Relaxed structures: CuZn on amorphous HfO2

The learned potential PET-MAD made the oxide and the electrode by melting and quenching. DFT then relaxed the atoms toward forces of 0.1 eV/Å.

A periodic stack of oxide and electrode (Cu45Hf42O84Zn45), relaxed in r2SCAN:
216
Lattice="10.5 0 0 0 10.5 0 0 0 26.643" pbc="T T T"
Hf 6.291 4.126 0.02
Hf 1.42 1.502 0.259
O 8.116 5.363 0.54
Hf 0.165 8.666 0.636
Hf 8.068 1.251 0.693
O 9.947 2.164 0.793
O 6.137 2.212 1.021
O 1.489 10.178 1.176
O 9.267 9.988 1.319
O 0.106 4.797 1.419
O 7.138 7.439 1.715
O 1.726 7.753 1.659
O 2.622 5.412 1.815
O 4.195 9.659 1.792
O 5.951 4.806 1.942
O 6.917 10.302 1.857
O 9.809 7.478 2.127
O 1.579 2.367 2.165
O 8.135 3.278 2.327
Hf 7.757 5.575 2.618
Hf 10.163 3.257 2.702
Hf 1.031 6.132 2.793
Hf 8.29 8.804 2.782
Hf 5.9 3.013 2.948
Hf 2.476 9.208 2.869
O 4.309 1.53 3.069
Hf 5.51 10.403 3.273
O 9.594 5.13 3.675
Hf 2.61 2.438 3.834
O 1.717 0.289 3.882
O 1.393 4.164 4.049
O 6.689 1.516 4.118
O 4.292 3.726 4.132
O 7.991 6.972 4.136
O 1.584 7.722 4.25
O 9.648 2.119 4.309
O 4.113 9.184 4.267
O 9.422 9.63 4.337
O 6.933 4.285 4.44
O 6.794 9.219 4.373
Hf 0.195 0.574 5.178
Hf 7.873 2.481 5.504
Hf 9.002 5.873 5.513
O 1.582 2.143 5.641
O 5.499 6.387 5.75
Hf 5.114 4.465 5.776
Hf 4.898 8.221 5.853
O 0.491 5.905 5.978
Hf 8.089 9.371 5.998
O 8.646 0.764 6.306
O 9.052 3.992 6.289
Hf 1.176 7.847 6.312
Hf 1.306 4.043 6.351
O 3.211 4.447 6.487
O 9.234 7.733 6.452
O 6.191 2.951 6.603
O 0.68 9.763 6.619
O 3.131 7.989 6.7
O 6.267 9.184 6.894
Zn 5.404 2.156 8.254
Cu 9.307 3.769 8.256
Cu 3.332 3.833 8.461
Cu 8.802 7.799 8.46
Cu 2.83 7.608 8.646
Cu 0.892 10.007 8.67
Cu 6.737 9.134 8.839
Zn 2.942 1.448 9.028
Cu 0.97 3.073 9.011
Cu 1.52 5.463 9.432
Cu 0.483 7.695 9.46
Zn 9.415 5.684 9.697
Zn 6.888 6.634 9.662
Zn 4.899 0.038 9.891
Cu 7.018 1.315 9.872
Zn 7.466 3.884 9.962
Cu 3.978 5.591 10.029
Zn 9.089 10.101 9.974
Zn 9.348 2.196 10.152
Cu 4.882 7.936 10.295
Cu 2.701 9.653 10.36
Zn 5.045 3.051 10.516
Zn 0.975 1.044 10.615
Cu 2.641 3.531 10.726
Zn 2.455 7.293 10.931
Cu 8.751 7.749 10.879
Cu 0.228 4.135 11.166
Zn 6.772 9.48 11.182
Cu 5.908 5.267 11.337
Zn 0.436 9.014 11.534
Cu 3.334 1.349 11.587
Cu 0.216 6.504 11.73
Zn 8.012 1.001 12.049
Cu 8.404 5.326 12.031
Cu 5.572 1.1 12.204
Zn 6.789 3.269 12.448
Cu 2.298 5.211 12.443
Cu 4.256 6.762 12.425
Zn 4.387 9.305 12.389
Zn 6.863 7.409 12.605
Zn 1.421 2.575 12.734
Cu 9.283 2.976 12.712
Cu 8.775 9.28 12.719
Cu 10.351 0.714 12.862
Zn 2.128 10.265 12.911
Zn 4.149 3.397 12.965
Cu 1.987 7.634 13.229
Zn 0.141 4.932 13.669
Cu 9.245 7.032 13.713
Zn 5.707 5.458 13.756
Cu 6.645 9.948 13.792
Cu 0.245 9.139 14.193
Zn 8.034 4.346 14.351
Zn 8.601 1.19 14.46
Cu 6.048 1.882 14.516
Cu 5.106 7.944 14.515
Cu 2.251 3.77 14.633
Zn 3.214 6.036 14.733
Zn 4.524 10.332 14.933
Zn 1.181 0.817 15.068
Cu 10.298 2.95 15.069
Cu 7.315 6.672 15.175
Zn 8.539 9.033 15.2
Zn 2.456 8.896 15.268
Zn 0.708 7.009 15.354
Zn 3.779 2.051 15.56
Zn 5.744 3.996 15.656
Cu 9.472 5.418 15.907
Zn 7.082 0.454 16.284
Cu 7.976 2.821 16.307
Cu 5.145 6.256 16.316
Cu 1.225 4.876 16.538
Cu 3.611 4.224 16.73
Zn 6.55 8.433 16.748
Cu 0.331 9.227 16.747
Zn 1.558 2.529 16.835
Zn 9.843 1.105 16.86
Zn 4.178 8.478 16.944
Cu 2.613 0.162 17.033
Cu 8.802 7.434 17.031
Zn 7.438 5.166 17.205
Zn 2.866 6.46 17.303
Zn 5.888 2.477 17.497
Zn 9.845 3.637 17.584
Zn 5.067 0.09 17.714
Zn 8.673 9.632 17.883
Zn 0.407 6.771 17.958
Zn 3.571 2.143 18.181
Cu 2.128 8.643 18.277
Cu 7.947 1.486 18.461
O 7.247 5.392 19.174
O 2.83 2.209 20.022
O 0.443 6.462 20.047
Hf 7.232 7.2 20.027
O 5.327 7.434 20.311
Hf 2.081 0.351 20.382
O 9.529 3.996 20.368
O 7.674 1.769 20.454
O 8.852 8.389 20.533
O 2.36 8.78 20.503
Hf 7.577 3.922 20.587
O 0.091 10.313 20.566
O 4.137 0.07 20.732
O 5.466 3.236 20.817
O 6.612 9.83 20.818
Hf 0.352 8.262 20.858
Hf 0.644 4.787 21.116
Hf 5.798 1.177 21.286
O 2.785 5.142 21.259
Hf 4.396 8.705 21.402
Hf 8.545 10.405 21.35
Hf 3.544 3.281 21.543
O 7.456 5.998 21.629
O 1.352 3.007 21.903
O 1.889 0.343 22.489
O 7.731 3.741 22.632
O 9.442 1.343 22.68
O 4.392 1.835 22.751
O 6.989 0.914 22.906
O 0.721 5.723 22.905
O 0.5 8.306 22.871
O 3.148 7.909 22.998
O 8.549 9.344 23.03
O 4.944 6.054 23.138
Hf 2.839 5.802 23.212
O 5.314 9.143 23.175
Hf 0.643 1.868 23.359
Hf 6.891 5.486 23.506
O 3.187 3.86 23.658
Hf 1.906 9.408 23.999
Hf 8.036 2.335 24.068
O 6.969 7.525 24.182
Hf 7.045 9.727 24.196
Hf 10.2 7.025 24.392
O 9.94 3.083 24.461
O 6.144 3.532 24.519
Hf 4.809 7.614 24.574
Hf 4.407 2.477 24.72
O 8.662 5.623 24.665
O 1.092 0.633 24.981
O 5.58 0.824 25.122
O 3.212 6.359 25.181
O 3.518 9.203 25.285
O 8.131 0.574 25.448
O 0.959 8.359 25.388
O 0.605 5.791 25.674
O 5.915 5.94 25.698
O 9.114 8.034 25.899
O 6.002 8.791 26.007
O 8 3.071 26.067
O 1.417 3.403 26.134
Hf 9.824 4.242 26.186
O 3.363 1.387 26.263
O 4.234 3.897 26.317
Hf 7.407 7.152 26.357
Hf 4.592 10.284 26.527
Hf 2.544 5.01 26.569

A periodic stack of oxide and electrode (Cu45Hf42O84Zn45), relaxed in r2SCAN:
216
Lattice="10.5 0 0 0 10.5 0 0 0 26.5782" pbc="T T T"
O 7.238 1.153 0.026
Hf 3.136 1.934 0.115
O 3.638 3.946 0.121
O 9.904 0.269 0.234
O 1.853 6.108 0.438
Hf 5.722 10.436 0.541
Hf 6.694 3.037 0.599
O 8.666 3.577 0.562
Hf 6.149 7.143 0.698
O 4.528 8.764 0.82
O 4.302 6.322 0.944
O 1.683 8.686 0.855
O 7.26 8.989 1.057
O 4.973 1.859 1.313
Hf 0.078 3.523 1.503
O 10.114 5.487 1.457
O 2.313 0.863 1.603
O 7.72 6.313 1.748
O 9.865 8.281 1.768
Hf 0.393 10.129 1.844
Hf 0.898 7.002 2.012
O 5.811 4.321 2.135
Hf 3.836 4.671 2.097
O 1.953 3.62 2.323
O 10.491 1.767 2.461
O 5.704 10.341 2.631
O 7.295 2.498 2.711
O 8.852 10.361 2.861
O 5.855 7.645 2.976
Hf 8.119 8.416 3.026
Hf 7.497 4.803 3.247
O 2.471 7.918 3.183
Hf 4.241 8.957 3.169
Hf 5.53 1.617 3.49
Hf 2.144 1.738 3.517
O 3.983 3.012 3.663
O 9.311 3.821 3.697
Hf 8.859 1.602 3.809
O 3.767 5.662 3.797
O 1.101 10.4 3.781
O 0.929 6.004 3.86
O 3.804 0.46 4.219
O 8.017 6.515 4.247
O 9.785 8.33 4.372
O 6.152 4.828 4.757
O 6.953 1.258 4.887
O 1.028 2.551 4.891
O 7.195 8.877 4.862
Hf 0.451 4.446 5.027
O 4.256 8.249 5.002
Hf 2.596 6.89 5.053
Hf 5.984 6.995 5.141
Hf 4.197 4.261 5.427
O 9.337 0.718 5.546
Hf 0.348 9.77 5.581
O 2.272 4.894 5.79
Hf 9.109 7.177 5.944
O 4.266 2.468 6.241
O 1.135 7.851 6.167
O 4.42 6.132 6.272
Hf 7.51 10.277 6.279
O 9.87 5.351 6.401
O 1.958 0.024 6.452
Hf 3.841 0.576 6.501
O 7.233 6.96 6.678
O 5.526 10.07 6.662
O 9.192 9.039 6.804
Zn 1.596 7.968 8.179
Zn 3.978 6.625 8.258
Cu 10.077 5.306 8.439
Cu 6.43 7.092 8.448
Cu 4.703 8.959 8.382
Cu 9.38 9.181 8.764
Zn 7.763 0.988 9.08
Zn 5.257 0.805 9.182
Zn 2.895 10.475 9.257
Zn 3.443 2.492 9.441
Zn 8.708 3.177 9.507
Cu 6.949 9.316 9.518
Zn 2.005 5.56 9.636
Zn 4.448 4.699 9.714
Zn 10.112 1.081 9.777
Cu 0.648 3.495 9.791
Zn 7.01 5.099 9.95
Cu 0.156 7.189 9.951
Cu 6.092 2.842 10.052
Zn 8.193 7.318 10.115
Cu 3.001 7.987 10.135
Cu 0.891 9.519 10.21
Cu 9.361 5.17 10.733
Zn 5.457 7.029 10.658
Cu 4.89 9.49 10.739
Cu 1.682 1.443 10.838
Cu 9.029 9.586 11.077
Cu 6.602 0.737 11.298
Cu 2.505 3.686 11.394
Cu 4.183 1.794 11.73
Cu 7.772 3.498 11.798
Cu 3.359 5.9 11.805
Cu 5.448 4.411 11.883
Zn 2.815 10.102 11.919
Cu 0.902 5.521 11.957
Cu 6.97 8.717 11.975
Zn 0.05 3.048 12.084
Cu 9.501 7.288 12.103
Zn 1.451 7.94 12.113
Zn 8.777 1.237 12.175
Cu 7.271 6.207 12.362
Cu 4.156 8.062 12.544
Zn 0.403 10.487 12.602
Zn 5.146 10.245 12.99
Zn 6.072 2.267 13.2
Zn 2.082 1.96 13.297
Zn 9.227 4.76 13.312
Zn 3.842 3.765 13.555
Zn 5.06 6.077 13.72
Zn 8.855 8.776 13.843
Cu 7.341 0.101 13.851
Zn 2.632 6.84 14.033
Cu 6.774 4.415 14.062
Zn 0.097 6.688 14.125
Cu 8.382 2.538 14.203
Cu 1.516 4.545 14.19
Cu 6.332 8.089 14.163
Cu 4.148 1.303 14.535
Cu 0.786 8.945 14.526
Zn 3.191 9.429 14.544
Cu 9.681 0.463 14.723
Zn 7.998 6.481 14.822
Zn 0.159 2.722 14.927
Cu 1.61 0.599 15.356
Zn 5.511 9.837 15.538
Zn 6.639 1.568 15.747
Cu 5.116 3.362 15.673
Cu 9.858 4.994 15.73
Zn 2.664 2.731 15.916
Zn 3.432 5.063 15.938
Zn 4.172 7.426 15.968
Cu 1.475 6.401 16.095
Zn 5.905 5.584 16.23
Cu 9.718 7.861 16.194
Cu 7.98 9.783 16.17
Cu 7.629 3.786 16.251
Cu 6.486 7.894 16.721
Zn 1.878 8.62 16.749
Zn 8.766 1.572 16.849
Zn 4.423 1.218 16.966
Zn 10.336 10.078 17
Cu 1.278 4.247 17.2
Cu 0.6 1.925 17.258
Zn 8.139 6.051 17.32
Cu 4.124 9.309 17.455
Zn 2.276 0.285 17.944
Zn 9.447 3.743 17.867
Zn 0.054 6.351 17.956
Zn 6.331 10.107 18.122
Cu 8.369 8.419 18.203
Hf 1.319 2.572 19.742
O 2.796 1.253 19.767
O 0.164 6.532 19.877
O 7.659 4.546 19.958
O 7.864 8.126 20.159
Hf 8.601 6.284 20.313
O 5.86 10.366 20.298
O 2.03 4.163 20.707
O 10.302 2.176 20.849
Hf 4.316 0.942 21.053
O 4.928 2.98 21.182
Hf 1.276 6.009 21.447
Hf 7.204 9.413 21.543
Hf 6.651 4.129 21.58
O 9.303 9.984 21.578
O 3.31 6.13 21.848
O 7.167 6.047 21.929
O 9.77 5.908 22.048
O 3.366 9.724 22.014
O 7.338 0.814 22.431
Hf 9.333 1.38 22.36
O 2.812 1.888 22.382
Hf 3.369 3.856 22.372
O 8.183 3.274 22.497
O 1.39 7.806 22.462
O 5.66 8.214 22.565
Hf 3.627 7.885 22.813
Hf 10.309 8.915 23.046
O 4.99 0.856 23.13
O 5.225 4.73 23.14
O 1.306 4.776 23.212
O 8.258 8.38 23.18
O 0.598 0.263 23.34
Hf 9.584 4.531 23.467
Hf 3.157 0.355 23.786
Hf 6.958 7.02 23.757
O 10.221 2.664 23.876
Hf 6.562 1.087 24.367
O 3.264 3.524 24.402
O 7.985 5.303 24.389
O 8.714 0.589 24.493
O 3.186 8.85 24.563
O 3.134 6.186 24.794
O 10.164 8.766 24.993
Hf 4.934 4.792 25.11
Hf 0.117 1.224 25.162
O 6.057 2.957 25.187
O 5.457 6.901 25.174
O 6.539 9.712 25.191
Hf 1.808 4.764 25.274
O 10.315 5.204 25.302
O 2.034 0.822 25.404
O 4.457 0.753 25.637
O 7.913 7.397 25.825
Hf 8.498 9.438 25.89
Hf 3.09 7.692 26.327
O 1.04 2.94 26.376
Hf 8.645 5.583 26.435
O 6.546 5.064 26.478

A periodic stack of oxide and electrode (Cu45Hf42O84Zn45), relaxed in r2SCAN:
216
Lattice="10.5 0 0 0 10.5 0 0 0 26.304" pbc="T T T"
O 0.768 9.149 -0.001
O 5.228 3.466 0.096
Hf 1.089 0.608 0.343
O 3.141 7.562 0.32
O 9.419 0.496 0.538
O 6.773 5.396 0.539
Hf 4.651 5.637 0.518
O 9.346 7.426 0.457
O 7.401 9.28 0.557
Hf 7.343 7.3 0.99
Hf 1.135 7.428 0.998
Hf 3.802 2.637 1.234
Hf 7.836 3.712 1.161
O 5.002 0.748 1.344
O 1.833 3.28 1.601
O 5.38 7.353 1.583
Hf 4.191 9.115 1.585
O 2.498 10.18 1.641
O 7.284 1.734 1.717
O 4.168 4.561 2.141
O 9.568 3.127 2.207
O 0.628 0.875 2.341
O 0.708 5.856 2.305
O 0.042 8.45 2.506
Hf 9.151 1.081 2.625
O 7.92 6.913 2.873
O 2.733 8.027 2.866
O 7.104 4.206 3.033
Hf 5.99 0.974 3.202
O 4.366 2.284 3.253
Hf 0.787 3.98 3.26
O 7.648 10.218 3.25
O 4.907 9.741 3.433
Hf 1.298 9.76 3.4
Hf 9.913 6.976 3.783
Hf 4.486 4.122 4.189
O 2.488 4.825 4.263
O 9.777 4.986 4.297
O 8.456 1.988 4.388
O 4.877 6.105 4.369
O 10.026 10.463 4.443
Hf 2.799 6.871 4.488
Hf 6.729 6.915 4.56
O 0.932 2.49 4.683
O 2.639 10.495 4.739
Hf 8.036 3.949 4.831
O 0.985 7.583 4.827
O 8.665 7.92 5.056
Hf 7.988 9.777 5.194
O 6.111 0.677 5.326
O 6.111 3.35 5.321
O 6.263 8.591 5.488
Hf 4.478 9.673 5.495
Hf 2.406 1.656 5.873
O 7.332 5.63 5.865
O 3.576 8.005 5.863
Hf 9.875 1.6 5.99
O 3.766 3.127 5.967
O 9.04 3.302 6.566
O 8.652 0.241 6.777
O 4.008 0.669 6.83
Hf 5.426 2.148 6.783
O 0.993 1.347 7.111
Zn 6.814 5.53 7.891
Zn 9.446 3.953 8.389
Cu 7.808 10.314 8.501
Zn 6.367 8.071 8.724
Cu 5.246 3.838 8.936
Zn 4.531 6.147 9.046
Zn 0.106 7.572 9.092
Zn 5.501 10.359 9.291
Cu 6.66 1.894 9.418
Cu 8.745 6.088 9.514
Zn 3.822 8.488 9.521
Zn 10.046 9.9 9.542
Zn 4.011 1.846 9.705
Cu 0.563 5.225 9.656
Zn 9.286 1.768 9.867
Zn 0.948 2.901 9.851
Zn 7.394 4.103 9.922
Zn 3.046 4.174 10.021
Cu 8.298 8.331 10.188
Zn 2.403 6.556 10.33
Cu 6.522 6.421 10.532
Cu 1.164 0.703 10.637
Cu 1.61 8.891 10.668
Cu 7.923 0.076 10.871
Cu 3.663 10.388 11.05
Cu 5.755 8.79 11.16
Zn 9.393 4.492 11.426
Cu 5.157 3.217 11.463
Zn 0.226 6.989 11.506
Cu 2.664 2.192 11.727
Cu 7.756 2.482 11.654
Zn 4.431 5.573 11.755
Zn 5.883 0.791 11.888
Cu 1.37 4.383 11.906
Cu 8.383 6.869 12.097
Zn 3.456 8.02 12.123
Zn 9.975 9.536 12.094
Cu 6.971 4.744 12.286
Zn 0.074 2.18 12.364
Zn 2.027 10.308 12.788
Cu 6.03 7.119 12.875
Zn 7.47 9.162 12.856
Cu 8.608 0.85 13.179
Cu 2.308 6.137 13.211
Cu 3.463 3.807 13.348
Cu 4.237 1.394 13.524
Zn 10.214 5.723 13.524
Zn 4.793 9.482 13.562
Zn 6.36 2.676 13.677
Cu 8.893 3.49 13.709
Cu 0.934 8.209 13.683
Cu 5.416 5.101 14.155
Zn 2.017 1.781 14.311
Cu 7.803 5.873 14.278
Cu 4.13 7.28 14.444
Cu 1.229 4.074 14.454
Cu 0.221 10.494 14.502
Cu 6.211 0.386 14.859
Zn 9.368 7.479 15.119
Cu 2.652 9.432 15.101
Zn 8.467 9.757 15.118
Zn 6.749 7.896 15.176
Zn 8.184 1.73 15.365
Cu 3.213 5.206 15.377
Cu 1.138 6.509 15.427
Cu 10.477 2.292 15.544
Zn 4.689 3.207 15.609
Zn 7.121 4.067 15.655
Zn 9.644 4.739 15.837
Zn 4.073 0.769 16.084
Cu 4.862 8.997 16.14
Cu 5.325 6.221 16.439
Zn 0.601 8.778 16.418
Cu 2.476 2.755 16.486
Zn 3.007 7.436 16.608
Zn 1.646 0.491 16.79
Cu 6.373 1.953 16.913
Cu 1.295 4.685 17.012
Zn 9.605 0.393 17.11
Zn 7.79 6.07 17.127
Zn 6.854 10.138 17.191
Cu 8.655 8.459 17.341
Cu 8.577 3.131 17.357
Zn 10.319 6.58 17.57
Zn 3.726 4.782 17.654
Cu 6.169 4.208 17.846
Zn 0.42 2.61 17.927
Cu 4.307 2.365 18.013
Zn 6.124 7.882 18.037
Cu 7.976 1.256 18.737
O 1.4 0.111 19.34
O 3.452 5.198 19.635
O 0.523 6.706 19.572
Hf 1.507 4.907 19.735
O 4.136 1.721 19.808
O 9.172 8.545 19.956
O 5.144 7.635 20.085
Hf 0.734 8.867 20.088
O 1.365 2.882 20.334
Hf 5.288 5.596 20.354
O 6.271 3.701 20.542
Hf 2.449 1.133 20.679
O 7.974 1.377 20.69
O 9.778 4.564 20.922
O 6.238 10.078 20.901
Hf 5.89 1.642 20.959
Hf 9.334 6.676 21.187
O 2.535 9.347 21.239
Hf 8.342 9.843 21.202
O 7.276 5.92 21.252
Hf 4.597 9.062 21.381
O 10.362 10.08 21.699
O 1.95 4.99 21.82
O 0.46 7.665 21.819
Hf 7.873 3.959 21.912
O 4.227 0.709 22.082
O 4.701 5.786 22.231
Hf 0.669 3.449 22.273
O 7.924 8.164 22.251
O 1.806 1.755 22.612
O 6.648 2.368 22.707
O 9.35 2.825 23.024
O 9.134 5.751 23.025
O 5.189 8.367 23.119
Hf 6.599 6.775 23.213
Hf 0.955 9.047 23.248
O 6.906 4.735 23.595
Hf 3.059 5.311 23.576
O 4.011 3.367 23.678
O 2.402 7.27 23.712
Hf 3.369 1.334 23.934
O 1.279 4.178 24.071
O 2.73 9.868 24.133
O 10.051 8.059 24.244
O 0.029 0.112 24.443
Hf 5.883 3.204 24.422
O 7.92 0.048 24.619
O 5.262 1.227 24.691
Hf 9.217 1.682 24.671
O 4.831 6.335 24.777
Hf 3.862 8.225 24.752
Hf 9.391 6.204 24.95
O 7.553 7.197 24.98
O 7.532 2.466 25.61
Hf 9.209 9.264 25.676
O 0.254 2.34 25.757
O 0.792 6.167 25.785
O 2.791 1.654 25.933
O 3.01 4.771 25.889
O 4.97 9.403 25.976
Hf 6.476 0.449 26.122
Hf 1.06 4.16 26.121
O 9.328 4.535 26.151

A periodic stack of oxide and electrode (Cu45Hf42O84Zn45), relaxed in r2SCAN:
216
Lattice="10.5 0 0 0 10.5 0 0 0 26.4328" pbc="T T T"
Hf 5.945 1.615 0.104
Hf 3.535 9.087 0.115
Hf 8.581 9.54 0.26
O 2.276 0.289 0.508
O 10.105 8.217 0.598
Hf 5.923 6.709 0.67
O 4.816 0.047 0.943
O 2.407 2.883 0.94
O 2.205 5.494 0.957
O 7.419 0.705 1.242
O 7.104 8.448 1.232
O 2.033 8.042 1.319
O 10.131 5.125 1.402
O 7.455 5.503 1.433
O 10.467 2.263 1.489
O 4.524 8.034 1.637
O 5.02 2.545 1.708
O 9.621 10.223 1.986
O 4.846 5.611 2.129
Hf 3.283 1.15 2.186
Hf 1.166 3.934 2.263
Hf 3.134 6.714 2.558
Hf 0.397 8.751 2.57
Hf 6.157 9.698 2.59
Hf 8.88 1.519 2.679
O 7.782 3.27 2.694
Hf 5.907 4.028 2.847
O 1.828 10.3 2.969
Hf 8.725 5.466 3.281
O 9.247 7.422 3.3
O 4.553 0.159 3.504
O 2.508 4.852 3.548
O 1.3 7.118 3.602
O 2.342 2.231 3.659
O 10.195 3.911 3.718
O 7.508 0.284 3.753
O 6.77 5.598 3.992
O 5.963 8.514 4.161
O 3.723 7.342 4.396
O 5.079 3.382 4.528
O 9.698 1.422 4.592
O 0.021 9.401 4.572
Hf 1.301 0.493 4.81
Hf 2.86 3.496 5.347
O 9.182 5.653 5.268
Hf 2.026 6.451 5.398
Hf 5.413 6.493 5.361
Hf 9.567 7.729 5.353
Hf 4.742 9.708 5.397
Hf 8.033 0.514 5.711
Hf 10.026 3.486 5.712
O 2.837 10.156 5.706
O 1.18 2.263 5.938
O 1.226 4.684 5.905
O 3.739 5.387 5.922
O 6.021 0.672 6.012
O 7.96 2.631 5.985
O 8.193 8.967 6.117
Hf 5.969 3.066 6.367
O 0.697 7.46 6.403
O 6.27 5.029 6.58
O 5.258 8.065 6.617
O 3.98 2.628 6.753
Zn 7.63 8.793 8.057
Zn 7.267 5.243 8.258
Zn 4.087 1.93 8.634
Zn 5.129 7.965 8.643
Cu 8.782 0.326 8.68
Zn 6.451 0.851 8.71
Zn 9.461 6.367 8.734
Cu 9.444 4.008 8.891
Zn 2.754 8.944 8.904
Zn 0.478 9.911 9.187
Zn 0.029 1.889 9.527
Zn 5.985 3.307 9.485
Cu 0.901 7.513 9.619
Zn 3.115 6.564 9.685
Zn 2.308 0.819 9.88
Cu 7.274 7.124 9.909
Cu 9.177 8.537 9.854
Cu 4.538 10.272 9.895
Cu 8.157 2.271 9.965
Zn 1.074 5.045 10.022
Cu 5.374 5.66 10.006
Zn 3.501 4.052 10.165
Cu 6.925 9.625 10.408
Cu 7.69 4.7 10.598
Cu 6.103 1.385 11.13
Cu 1.593 2.907 11.072
Zn 5.155 8.015 11.115
Zn 9.148 0.239 11.18
Zn 9.546 6.258 11.347
Cu 9.835 3.664 11.363
Zn 2.774 9.138 11.525
Cu 0.227 8.774 11.643
Zn 3.651 1.813 11.737
Cu 5.405 3.822 11.845
Cu 1.675 6.855 11.831
Zn 3.991 5.952 12.018
Cu 8.251 8.336 12.118
Zn 1.114 0.566 12.243
Zn 7.647 2.898 12.255
Zn 6.742 6.087 12.327
Cu 4.926 10.15 12.33
Zn 7.437 0.161 13.022
Zn 0.837 4.802 12.954
Cu 9.692 1.816 13.187
Cu 6.226 8.294 13.385
Cu 1.658 2.524 13.548
Zn 5.337 1.943 13.558
Zn 3.699 3.979 13.631
Cu 8.774 4.683 13.572
Cu 9.739 9.825 13.607
Zn 9.735 7.199 13.725
Zn 1.446 8.735 13.777
Cu 3.112 0.323 13.984
Cu 2.651 6.27 13.975
Zn 3.899 8.496 14.142
Cu 6.218 4.245 14.335
Cu 5.019 6.315 14.375
Cu 7.486 6.471 14.639
Cu 5.67 10.32 14.638
Zn 7.696 2.476 14.705
Cu 0.892 0.708 15.07
Zn 7.933 8.815 15.132
Zn 10.124 3.16 15.183
Cu 1.838 4.355 15.238
Zn 8.922 0.582 15.501
Zn 0.979 6.877 15.488
Zn 3.109 2.169 15.562
Cu 5.545 2.106 15.973
Cu 5.586 8.28 16.013
Cu 2.217 9.153 16.028
Cu 4.256 4.488 16.051
Cu 8.102 4.485 16.22
Cu 3.52 6.912 16.281
Zn 10.298 9.155 16.324
Zn 9.023 6.869 16.427
Cu 4.223 10.489 16.491
Zn 6.134 5.961 16.593
Cu 10.461 5.024 16.771
Zn 6.76 10.372 16.78
Cu 1.153 2.887 17.073
Cu 7.753 2.022 17.159
Zn 2.087 0.697 17.44
Cu 10.152 0.971 17.499
Zn 2.306 5.191 17.495
Zn 6.092 3.754 17.705
Cu 0.926 7.273 17.747
Cu 3.519 2.993 17.899
Zn 3.471 8.621 17.954
Cu 5.382 1.365 18.247
Zn 9.435 3.352 18.219
Hf 0.917 9.45 19.489
O 0.505 7.465 19.689
O 2.964 9.17 19.888
O 3.111 3.568 19.983
O 4.774 0.88 20.14
O 9.462 3.212 20.235
O 9.594 9.778 20.399
O 1.069 0.831 20.504
O 6.31 8.53 20.45
O 7.758 0.948 20.626
Hf 2.869 1.724 20.594
O 8.183 5.968 20.633
O 6.603 3.668 20.67
O 4.568 5.97 21.015
Hf 9.706 1.367 21.08
Hf 4.559 9.477 21.067
Hf 6.376 6.626 21.23
Hf 6.137 1.905 21.383
Hf 0.175 6.859 21.522
Hf 8.298 4.209 21.568
Hf 7.96 9.487 21.587
Hf 3.395 4.567 21.734
O 1.554 5.369 22.043
O 4.327 2.547 22.146
O 3.162 0.263 22.174
O 1.279 8.301 22.214
O 1.937 2.806 22.38
O 9.168 7.942 22.373
O 6.077 10.439 22.372
O 9.653 2.726 22.713
O 4.217 8.507 22.801
O 8.87 0.341 22.851
O 6.889 5.414 22.892
O 9.631 5.385 22.864
O 6.757 7.925 22.852
O 7.025 2.782 23.159
Hf 0.657 4.025 23.505
Hf 2.404 9.226 23.492
O 4.023 4.614 23.715
Hf 3.236 1.658 23.778
Hf 8.279 6.858 23.909
Hf 5.882 9.275 24.184
O 1.578 0.451 24.29
Hf 8.503 1.756 24.3
Hf 5.919 4.292 24.416
O 4.055 10.278 24.721
O 1.918 2.828 24.888
O 1.564 5.315 24.934
O 6.846 0.485 25.028
O 7.885 8.544 25.002
O 4.597 2.56 25.18
O 9.814 3.298 25.177
O 2.133 8.13 25.205
O 7.172 5.744 25.341
O 9.639 6.229 25.392
O 5.114 8.032 25.612
O 9.591 0.618 25.687
O 7.245 3.131 25.831
Hf 3.083 4.285 25.874
O 4.889 5.142 26.059
Hf 0.888 1.507 26.153
Hf 0.939 6.818 26.273
Hf 8.707 4.706 26.389
